Relaxed structures: amorphous Si38Y37B25 oxide

A learned potential made each cell by melting and quenching, and DFT then relaxed it at 0 K.

A cell of the glass, with its volume free (B9O61Si14Y13), relaxed in r2SCAN+rVV10:
97
Lattice="10.7757 0 0 0 10.7757 0 0 0 10.7757" pbc="T T T"
O 2.481 0.469 0.066
O 8.472 3.259 0.053
B 0.207 5.882 0.145
O 10.104 6.935 0.089
O 3.999 8.308 0.104
O 7.475 6.744 0.22
O 9.261 0.82 0.354
Y 0.038 2.568 0.467
Si 2.462 4.871 0.546
O 5.679 4.079 0.671
O 1.419 6.129 0.722
Si 5.75 2.45 0.76
O 3.827 5.711 1.039
B 4.749 8.913 1.032
B 8.316 2.913 1.341
B 9.489 0.083 1.426
O 2.038 3.575 1.413
O 6.056 8.62 1.393
Si 2.819 10.698 1.527
Si 6.99 7.325 1.648
O 4.624 1.828 1.741
O 1.742 9.41 1.749
O 8.655 9.789 1.716
O 4.321 10.038 1.737
O 7.126 2.261 1.759
Si 5.073 5.025 1.828
O 10.567 0.423 2.24
O 9.395 3.034 2.181
O 6.083 6.186 2.365
B 9.121 8.711 2.438
O 8.262 7.654 2.59
O 2.258 0.674 2.846
Y 6.148 0.463 2.941
O 10.365 8.716 2.976
Si 0.821 10.103 2.982
O 4.614 4.277 3.151
Y 3.105 2.66 3.315
O 8.081 0.827 4.06
Y 9.451 2.685 4.344
O 7.638 4.473 4.28
O 6.004 9.711 4.342
O 0.899 2.678 4.44
O 3.573 6.614 4.412
O 5.051 1.661 4.464
O 0.919 10.005 4.582
Y 5.344 5.427 4.913
Y 10.579 8.279 5.246
O 2.891 3.427 5.43
O 8.911 6.73 5.418
Si 8.386 5.209 5.482
Si 8.254 0.295 5.604
B 1.607 2.896 5.583
B 3.035 6.554 5.618
O 6 7.416 5.601
Si 5.468 8.926 5.584
O 8.667 9.499 5.814
Si 5.494 1.708 6.003
O 9.553 4.232 6.017
O 1.804 7.144 5.972
O 3.924 9.369 5.984
O 9.512 1.227 6.086
O 6.916 0.987 6.363
O 5.584 3.3 6.493
O 7.123 5.366 6.642
O 3.704 5.839 6.645
O 1.251 2.613 6.895
O 4.296 1.086 6.962
Y 7.831 7.709 7.146
O 6.205 9.391 7.071
Si 3.636 10.39 7.232
O 10.675 7.805 7.426
Si 1.248 6.91 7.547
Y 3.02 3.987 7.622
Si 6.486 4.175 7.63
Y 0.171 0.745 7.656
O 1.079 5.308 7.715
O 2.133 10.463 7.768
O 7.747 3.351 8.133
Y 9.955 4.243 8.249
B 5.51 8.93 8.195
O 8.919 10.609 8.392
O 4.379 9.65 8.542
O 5.326 4.752 8.555
O 8.674 6.104 8.692
O 2.342 7.422 8.661
O 5.918 7.76 8.701
O 10.362 2.245 9.089
B 9.489 9.631 9.156
Y 7.999 1.587 9.394
O 8.63 8.55 9.422
Y 4.273 6.484 9.482
O 0.011 9.754 9.509
O 2.865 4.593 9.775
Y 2.085 9.312 9.831
Si 8.735 7.015 10.004
O 5.989 1.675 10.172
O 10.74 4.659 10.388

A cell of the glass, with its volume free (B9O61Si14Y13), relaxed in r2SCAN+rVV10:
97
Lattice="10.6996 0 0 0 10.6996 0 0 0 10.6996" pbc="T T T"
Si 4.44 0.968 0.323
O 8.629 6.147 0.359
B 9.794 2.539 0.545
O 4.707 6.878 0.747
Si 7.294 1.615 0.797
Y 10.397 7.299 1.114
O 4.657 10.242 1.085
Y 5.133 4.129 1.162
Si 0.825 10.544 1.169
O 9.906 0.132 1.263
Y 6.836 7.458 1.286
O 7.58 0.133 1.477
O 4.108 2.025 1.507
B 8.798 10.084 1.472
O 1.064 9.005 1.641
O 8.757 8.769 1.709
O 9.724 2.798 1.894
Y 3.138 8.197 1.908
O 6.614 2.427 1.997
O 1.589 0.872 2.113
O 6.533 5.34 2.375
O 1.439 6.671 2.525
O 3.591 4.357 2.782
Y 5.61 0.387 2.91
O 6.469 8.848 3.242
Y 2.527 2.348 3.273
Si 9.907 3.328 3.387
O 8.989 4.674 3.431
O 8.079 7.057 3.398
Si 7.615 5.455 3.531
O 4.325 6.869 3.503
O 3.739 9.67 3.64
O 0.706 3.619 3.858
Si 3.839 5.405 3.985
B 7.384 8.13 3.995
Si 1.353 6.847 4.129
O 4.512 1.596 4.437
O 9.227 2.261 4.425
B 2.555 9.602 4.37
O 2.049 8.32 4.482
O 2.389 5.684 4.794
O 10.646 6.712 4.811
O 6.904 1.229 5.039
O 4.819 4.628 5.023
O 1.998 10.674 4.967
O 7.081 5.387 5.077
Y 5.019 8.293 5.079
O 7.34 8.191 5.339
O 2.094 2.242 5.534
Si 8.409 1.558 5.592
Si 5.392 1.156 5.72
B 5.946 4.879 5.773
B 2.209 0.956 5.945
O 9.096 0.16 5.983
O 5.113 10.258 6.005
Y 9.039 6.877 6.197
Y 1.352 4.142 6.291
O 4.355 6.843 6.438
O 9.804 4.857 6.561
O 8.215 2.576 6.895
O 10.246 8.519 6.992
O 6.092 4.615 7.054
O 2.508 0.614 7.22
O 5.312 1.726 7.218
Si 9.528 9.964 7.27
Si 9.362 3.626 7.503
O 0.031 2.818 7.581
O 3.064 8.698 7.746
Si 3.536 7.139 7.754
O 2.093 6.297 7.989
O 8.111 9.501 8.008
O 2.565 3.519 8.131
Y 4.29 10.479 8.081
O 10.594 0.023 8.176
Y 6.215 3.233 8.59
O 8.176 6.799 8.554
O 8.64 4.237 8.835
Y 0.994 8.798 8.936
Y 1.295 1.619 8.976
O 4.495 6.821 9.04
B 3.154 4.042 9.233
Si 8.223 8.394 9.226
B 1.7 5.95 9.35
O 3.553 0.97 9.705
Si 8.031 5.536 9.679
O 4.351 3.662 9.754
O 0.699 6.645 9.889
O 9.672 8.558 9.921
O 2.437 5.001 9.988
O 6.61 4.901 10.115
O 6.915 8.492 10.131
B 4.07 7.256 10.275
O 1.278 10.52 10.318
O 6.019 1.428 10.403
O 2.977 8.071 10.39
O 0.182 2.625 10.513
O 8.519 2.207 10.651

A cell of the glass, with its volume free (B9O64Si14Y15), relaxed in r2SCAN+rVV10:
102
Lattice="11.1236 0 0 0 11.1236 0 0 0 11.1236" pbc="T T T"
Si 6.074 5.435 0.015
Y 8.639 8.248 0.01
Si 9.644 0.509 0.13
O 5.825 1.118 0.199
O 3.57 0.541 0.426
Y 2.655 4.916 0.472
Si 10.388 4.984 0.537
O 6.712 4.168 0.847
B 5.874 9.441 0.789
O 4.845 6.052 0.913
Y 1.743 1.587 1.122
O 0.653 5.046 1.383
O 9.163 0.392 1.643
O 9.181 4.622 1.556
O 3.563 3.2 1.761
O 5.218 9.659 1.853
Si 7.754 4.122 2.155
O 2.764 6.536 2.229
O 8.243 8.506 2.189
Y 4.998 0.913 2.294
O 7.732 2.514 2.385
O 0.144 2.187 2.464
Si 4.341 6.357 2.475
Si 8.216 1.031 2.774
O 10.344 7.384 2.761
B 4.188 3.568 2.915
O 6.949 0.108 2.966
B 9.088 7.776 2.985
O 3.025 0.269 3.066
O 4.45 4.892 3.279
O 5.315 7.272 3.309
O 7.253 4.977 3.376
Y 0.913 6.184 3.431
Si 10.763 1.595 3.824
O 4.592 2.634 3.804
Y 6.567 9.104 3.828
O 9.211 1.058 4.062
O 8.419 7.481 4.205
B 3.454 10.825 4.187
O 0.437 0.262 4.268
O 1.465 4.176 4.498
O 4.849 10.758 4.465
Y 6.049 5.715 5.045
O 10.738 2.66 5.082
O 2.066 7.247 5.06
O 2.644 10.315 5.181
B 0.534 3.66 5.339
B 5.706 0.26 5.466
O 7.587 2.657 5.541
O 10.427 6.085 5.45
Si 1.416 0.272 5.55
Si 9.016 6.957 5.626
O 6.005 7.928 5.647
O 6.913 10.862 5.615
Y 3.447 3.239 5.733
O 2.057 1.692 5.792
O 3.639 5.574 5.948
B 2.558 6.435 6.022
O 5.197 1.42 6.052
O 7.943 5.965 6.289
O 9.248 8.333 6.428
Y 8.857 1.235 6.54
Si 6.353 2.56 6.533
O 5.514 3.948 6.593
O 0.353 4.257 6.584
B 10.725 5.375 6.665
O 0.723 10.621 6.753
Y 2.236 8.905 7.005
Si 5.74 8.16 7.238
O 2.061 6.644 7.321
O 4.282 8.758 7.526
O 10.24 5.826 7.835
O 6.992 9.04 7.801
Si 8.613 9.062 7.766
O 9.222 10.539 7.778
O 6.986 1.922 7.894
O 5.844 6.656 7.924
O 3.131 3.406 8.01
O 10.113 2.053 8.321
Y 3.931 5.497 8.285
Y 7.992 5.981 8.546
O 1.979 0.991 8.785
O 1.009 8.903 8.817
O 9.023 7.998 8.947
Y 0.151 10.955 8.886
Si 2.814 2.281 9.151
O 8.321 3.927 9.241
Y 0.561 6.879 9.186
O 4.387 1.751 9.587
Si 9.578 2.925 9.56
Y 6.575 2.618 9.9
O 5.373 4.634 9.899
O 2.456 6.021 9.85
O 2.281 2.985 10.54
O 10.581 3.812 10.503
O 9.487 10.21 10.525
O 8.799 1.791 10.562
O 7.213 6.454 10.676
B 4.546 1.054 10.785
O 10.17 6.407 10.876
O 6.593 9.197 10.921
O 0.095 0.834 11.03

A cell of the glass, with its volume free (B9O61Si14Y13), relaxed in r2SCAN+rVV10:
97
Lattice="10.7206 0 0 0 10.7206 0 0 0 10.7206" pbc="T T T"
Y 0.846 0.672 0.705
O 9.492 1.178 0.694
O 7.435 10.373 0.757
O 4.64 0.93 0.862
O 5.779 8.409 0.944
B 3.756 0.045 0.977
O 5.397 3.615 1.031
O 9.765 3.825 0.981
Si 5.564 6.806 1.03
O 2.734 10.035 1.161
O 7.059 6.201 1.377
Si 8.323 0.696 1.639
Y 0.584 5.252 1.586
O 2.193 2.314 1.714
O 8.976 8.131 1.666
B 10.332 8.359 1.7
O 0.567 7.386 1.805
O 0.109 9.616 1.793
Y 7.588 4.028 1.97
O 2.98 4.913 1.975
O 7.226 1.822 2.095
O 4.709 6.538 2.41
Si 8.134 6.977 2.471
Y 4.329 2.8 2.62
B 3.398 6.048 2.618
O 9.1 5.712 2.702
O 0.726 0.871 3.13
Y 1.928 8.834 3.134
O 8.777 0.344 3.201
Si 1.487 2.355 3.163
O 0.468 3.614 3.229
O 4.086 9.29 3.362
O 2.645 6.792 3.456
O 4.772 0.909 3.638
O 7.164 7.609 3.56
B 4.784 10.294 3.947
O 6.216 3.54 4.046
Si 10.185 0.334 4.058
O 2.588 2.45 4.303
B 10.684 4.316 4.38
Y 6.871 1.222 4.546
O 9.341 3.953 4.549
Y 5.201 7.641 4.529
O 10.228 9.479 4.544
O 5.67 9.954 4.945
O 4.625 5.391 4.971
O 0.767 5.089 5.063
O 2.099 9.753 5.247
O 10.243 1.291 5.302
Si 5.99 4.588 5.31
O 7.217 5.649 5.527
B 9.04 3.345 5.713
O 8.882 7.686 5.834
Si 9.199 9.247 5.812
O 8.001 2.526 5.93
O 8.038 10.382 5.901
O 3.394 7.535 6.04
Y 2.77 1.139 6.105
Y 2.67 5.373 6.151
Si 7.596 6.912 6.489
Si 2.702 8.898 6.525
O 5.138 1.444 6.572
O 6.352 7.918 6.613
O 3.312 3.231 6.81
O 9.959 3.49 6.761
O 5.85 3.969 6.799
O 9.933 9.653 7.247
O 3.665 9.998 7.229
Si 4.809 2.863 7.345
Y 9.263 1.233 7.374
Y 5.964 10.129 7.351
O 1.056 1.105 7.516
O 1.512 8.416 7.566
B 10.435 4.013 7.912
O 0.656 4.984 7.947
O 8.18 6.416 7.926
Si 0.25 9.014 8.34
O 7.428 0.96 8.402
O 2.885 5.425 8.422
B 1.345 0.791 8.793
B 1.664 5.174 8.943
O 4.865 2.824 8.964
O 9.933 3.369 9.026
O 10.187 7.867 9.145
Si 8.772 7.056 9.294
O 0.647 10.283 9.308
O 5.78 9.98 9.54
O 1.989 1.473 9.724
O 7.708 8.137 9.868
O 9.192 5.74 10.144
Y 6.356 1.717 10.168
Si 9.128 4.088 10.26
Y 3.835 4.402 10.343
O 1.494 4.962 10.272
O 7.639 3.534 10.374
O 4.873 6.207 10.472
Si 6.693 9.206 10.594
